Relaxed structures: P-3m1 La2O2Se(0001) on R-3m RbLaO2(10-11)

7 cells of La2O2Se(0001) on 4 of RbLaO2(10-11), with [1-100] along [01-1-1]; the film is strained by +1.6% and −4.2% in the plane and +1.2% along its normal. The learned potential PET-MAD placed the film on the substrate, for up to three pairs of terminations. DFT then relaxed up to 6 Å on each side of the interface, with the rest of the substrate held and the rest of the film rigid, and the same atoms of each slab alone.

The interface (66 La, 90 O, 24 Rb and 21 Se atoms), relaxed in r2SCAN+rVV10:
201
Lattice="-1.8612 6.5785 0 -13.0283 -6.5785 0 0 0 53.76" pbc="T T F"
Rb -11.219 -2.789 6.821
Rb -5.635 3.79 6.821
O -9.395 -0.95 7.847
O -1.95 -0.95 7.847
O -12.95 -0.885 7.801
O -5.505 -0.885 7.801
La -13.042 -6.406 8.505
La -7.459 0.173 8.505
La -11.155 0.385 8.552
La -3.71 0.385 8.552
O -11.207 -4.791 9.322
O -5.623 1.787 9.322
O -9.258 1.698 9.396
O -1.813 1.698 9.396
Rb -13.07 -2.721 9.964
Rb -9.275 -2.699 10.013
Rb -5.625 -2.721 9.964
Rb -3.691 3.879 10.013
O -7.426 -0.46 10.757
O -11.179 -0.392 10.781
O -3.734 -0.392 10.781
O -1.842 6.118 10.757
La -11.176 -5.626 11.619
La -9.3 0.926 11.64
La -1.855 0.926 11.64
La -5.593 0.953 11.619
O -13.028 -4.308 12.501
O -9.306 -4.308 12.501
O -7.445 2.271 12.501
O -3.722 2.271 12.501
Rb -11.167 -2.106 13.226
Rb -7.445 -2.106 13.226
Rb -5.583 4.472 13.226
Rb -1.861 4.472 13.226
O -13.028 0.095 13.951
O -9.306 0.095 13.951
O -5.583 0.095 13.951
O -1.861 0.095 13.951
La -13.028 -5.132 14.816
La -11.167 1.446 14.816
La -7.445 1.446 14.816
La -3.722 1.446 14.816
O -11.167 -3.781 15.682
O -9.306 2.797 15.682
O -5.583 2.797 15.682
O -1.861 2.797 15.682
Rb -13.028 -1.58 16.407
Rb -9.306 -1.58 16.407
Rb -5.583 -1.58 16.407
Rb -3.722 4.999 16.407
O -13.028 -5.957 17.131
O -11.167 0.622 17.131
O -7.445 0.622 17.131
O -3.722 0.622 17.131
La -11.167 -4.606 17.997
La -9.306 1.973 17.997
La -5.583 1.973 17.997
La -1.861 1.973 17.997
O -13.028 -3.255 18.862
O -9.306 -3.255 18.862
O -7.445 3.324 18.862
O -3.722 3.324 18.862
Rb -11.167 -1.053 19.587
Rb -7.445 -1.053 19.587
Rb -3.722 -1.053 19.587
Rb -1.861 5.525 19.587
O -11.181 -5.426 20.316
O -9.337 1.122 20.285
O -5.568 1.09 20.281
O -1.822 1.131 20.32
La -13.033 -4.066 21.2
La -9.316 -4.11 21.179
La -3.709 2.444 21.207
La -7.436 2.453 21.172
O -7.44 -2.83 22.072
O -1.878 3.796 22.096
O -11.173 -2.7 22.159
O -5.579 3.706 22.202
Rb -5.716 -0.685 22.478
Rb -9.188 -0.61 22.711
Rb -13.205 -0.522 22.723
Rb -1.729 -0.617 22.882
O -7.455 1.454 23.286
O -3.619 1.415 23.4
O -12.964 -4.84 23.515
O -11.271 1.701 23.471
La -7.453 -3.706 24.358
La -11.201 -3.513 24.397
La -5.573 2.469 24.398
La -1.839 2.976 24.417
O -13.057 -2.202 25.037
O -8.894 -1.977 25.126
Rb -4.067 -0.754 25.139
O -3.865 3.959 25.197
Rb -11.24 -0.194 25.265
O -7.371 3.516 25.388
O -9.492 1.421 26.715
O -10.865 -2.84 26.926
O -5.421 1.997 26.94
O -1.632 2.887 26.944
O -13.444 0.379 27.067
O -6.517 -1.372 27.288
La -8.734 -1.046 27.261
O -2.634 -0.516 27.302
La -12.985 -1.991 27.475
La -3.843 3.756 27.542
La -7.752 2.867 27.602
La -0.877 0.857 27.841
La -9.99 -4.71 27.941
La -4.911 0.05 28.137
Se -8.22 -3.107 29.738
Se -11.12 -0.434 29.698
Se -12.263 -4.085 29.831
Se -7.266 0.643 29.826
Se -6.07 4.279 29.83
Se -2.097 5.231 29.774
Se -3.133 1.615 29.886
La -10.518 -2.538 31.877
La -6.539 -1.606 31.884
La -2.535 -0.673 31.888
La -13.442 0.262 31.869
La -9.468 1.215 31.862
La -5.477 2.149 31.904
La -1.479 3.099 31.908
O -9.866 -4.757 32.528
O -12.791 -1.938 32.528
O -8.803 -0.998 32.528
O -4.814 -0.058 32.528
O -0.826 0.882 32.528
O -7.739 2.761 32.528
O -3.751 3.701 32.528
O -10.543 -2.536 34.314
O -6.554 -1.596 34.314
O -2.566 -0.656 34.314
O -13.467 0.284 34.314
O -9.479 1.224 34.314
O -5.491 2.163 34.314
O -1.503 3.103 34.314
La -9.89 -4.744 34.955
La -12.815 -1.925 34.955
La -8.826 -0.985 34.955
La -4.838 -0.045 34.955
La -0.85 0.895 34.955
La -7.763 2.775 34.955
La -3.775 3.714 34.955
Se -12.197 -4.117 37.04
Se -8.209 -3.177 37.04
Se -11.134 -0.357 37.04
Se -7.145 0.582 37.04
Se -3.157 1.522 37.04
Se -6.082 4.341 37.04
Se -2.094 5.281 37.04
La -10.517 -2.549 39.125
La -6.529 -1.609 39.125
La -2.541 -0.669 39.125
La -13.442 0.271 39.125
La -9.454 1.21 39.125
La -5.465 2.15 39.125
La -1.477 3.09 39.125
O -9.866 -4.757 39.766
O -12.791 -1.938 39.766
O -8.803 -0.998 39.766
O -4.814 -0.058 39.766
O -0.826 0.882 39.766
O -7.739 2.761 39.766
O -3.751 3.701 39.766
O -10.543 -2.536 41.552
O -6.554 -1.596 41.552
O -2.566 -0.656 41.552
O -13.467 0.284 41.552
O -9.479 1.224 41.552
O -5.491 2.163 41.552
O -1.503 3.103 41.552
La -9.89 -4.744 42.193
La -12.815 -1.925 42.193
La -8.826 -0.985 42.193
La -4.838 -0.045 42.193
La -0.85 0.895 42.193
La -7.763 2.775 42.193
La -3.775 3.714 42.193
Se -12.183 -4.124 44.287
Se -8.195 -3.184 44.287
Se -11.119 -0.365 44.287
Se -7.131 0.575 44.287
Se -3.143 1.514 44.287
Se -6.067 4.334 44.287
Se -2.079 5.274 44.287
La -10.485 -2.563 46.385
La -6.497 -1.623 46.385
La -2.509 -0.683 46.385
La -13.41 0.256 46.385
La -9.422 1.196 46.385
La -5.433 2.136 46.385
La -1.445 3.076 46.385
O -9.864 -4.762 46.952
O -12.788 -1.943 46.952
O -8.8 -1.003 46.952
O -4.812 -0.063 46.952
O -0.824 0.876 46.952
O -7.737 2.756 46.952
O -3.748 3.696 46.952

The strained slab of P-3m1 La2O2Se(0001) alone (42 La, 42 O and 21 Se atoms), relaxed in r2SCAN+rVV10:
105
Lattice="-1.8612 6.5785 0 -13.0283 -6.5785 0 0 0 33.6" pbc="T T F"
O -10.553 -2.526 6.905
O -6.563 -1.587 6.905
O -2.576 -0.648 6.905
O -13.477 0.293 6.905
O -9.489 1.232 6.905
O -5.501 2.172 6.905
O -1.512 3.111 6.905
La -9.93 -4.723 7.484
La -12.855 -1.904 7.484
La -8.867 -0.963 7.484
La -4.878 -0.024 7.484
La -0.89 0.916 7.484
La -7.803 2.796 7.484
La -3.815 3.735 7.484
Se -12.218 -4.105 9.561
Se -8.23 -3.165 9.561
Se -11.155 -0.346 9.561
Se -7.167 0.594 9.561
Se -3.178 1.534 9.561
Se -6.103 4.353 9.561
Se -2.115 5.293 9.561
La -10.519 -2.547 11.64
La -6.531 -1.607 11.64
La -2.542 -0.668 11.64
La -13.443 0.272 11.64
La -9.455 1.212 11.64
La -5.467 2.152 11.64
La -1.479 3.092 11.64
O -9.864 -4.758 12.285
O -12.789 -1.938 12.285
O -8.801 -0.998 12.285
O -4.813 -0.059 12.285
O -0.824 0.881 12.285
O -7.737 2.761 12.285
O -3.749 3.7 12.285
O -10.541 -2.536 14.071
O -6.553 -1.596 14.071
O -2.564 -0.657 14.071
O -13.465 0.283 14.071
O -9.477 1.223 14.071
O -5.489 2.163 14.071
O -1.501 3.103 14.071
La -9.888 -4.744 14.712
La -12.813 -1.925 14.712
La -8.825 -0.985 14.712
La -4.836 -0.045 14.712
La -0.848 0.894 14.712
La -7.761 2.774 14.712
La -3.773 3.714 14.712
Se -12.195 -4.117 16.796
Se -8.207 -3.177 16.796
Se -11.132 -0.358 16.796
Se -7.144 0.582 16.796
Se -3.155 1.522 16.796
Se -6.08 4.341 16.796
Se -2.092 5.281 16.796
La -10.515 -2.549 18.882
La -6.527 -1.61 18.882
La -2.539 -0.67 18.882
La -13.44 0.27 18.882
La -9.452 1.21 18.882
La -5.463 2.15 18.882
La -1.475 3.089 18.882
O -9.864 -4.758 19.523
O -12.789 -1.938 19.523
O -8.801 -0.998 19.523
O -4.813 -0.059 19.523
O -0.824 0.881 19.523
O -7.737 2.761 19.523
O -3.749 3.7 19.523
O -10.541 -2.536 21.309
O -6.553 -1.596 21.309
O -2.564 -0.657 21.309
O -13.465 0.283 21.309
O -9.477 1.223 21.309
O -5.489 2.163 21.309
O -1.501 3.103 21.309
La -9.888 -4.744 21.95
La -12.813 -1.925 21.95
La -8.825 -0.985 21.95
La -4.836 -0.045 21.95
La -0.848 0.894 21.95
La -7.761 2.774 21.95
La -3.773 3.714 21.95
Se -12.181 -4.125 24.044
Se -8.193 -3.185 24.044
Se -11.117 -0.366 24.044
Se -7.129 0.574 24.044
Se -3.141 1.514 24.044
Se -6.066 4.333 24.044
Se -2.077 5.273 24.044
La -10.483 -2.563 26.142
La -6.495 -1.624 26.142
La -2.507 -0.684 26.142
La -13.408 0.256 26.142
La -9.42 1.196 26.142
La -5.432 2.135 26.142
La -1.443 3.075 26.142
O -9.862 -4.763 26.709
O -12.787 -1.944 26.709
O -8.798 -1.004 26.709
O -4.81 -0.064 26.709
O -0.822 0.876 26.709
O -7.735 2.755 26.709
O -3.746 3.695 26.709
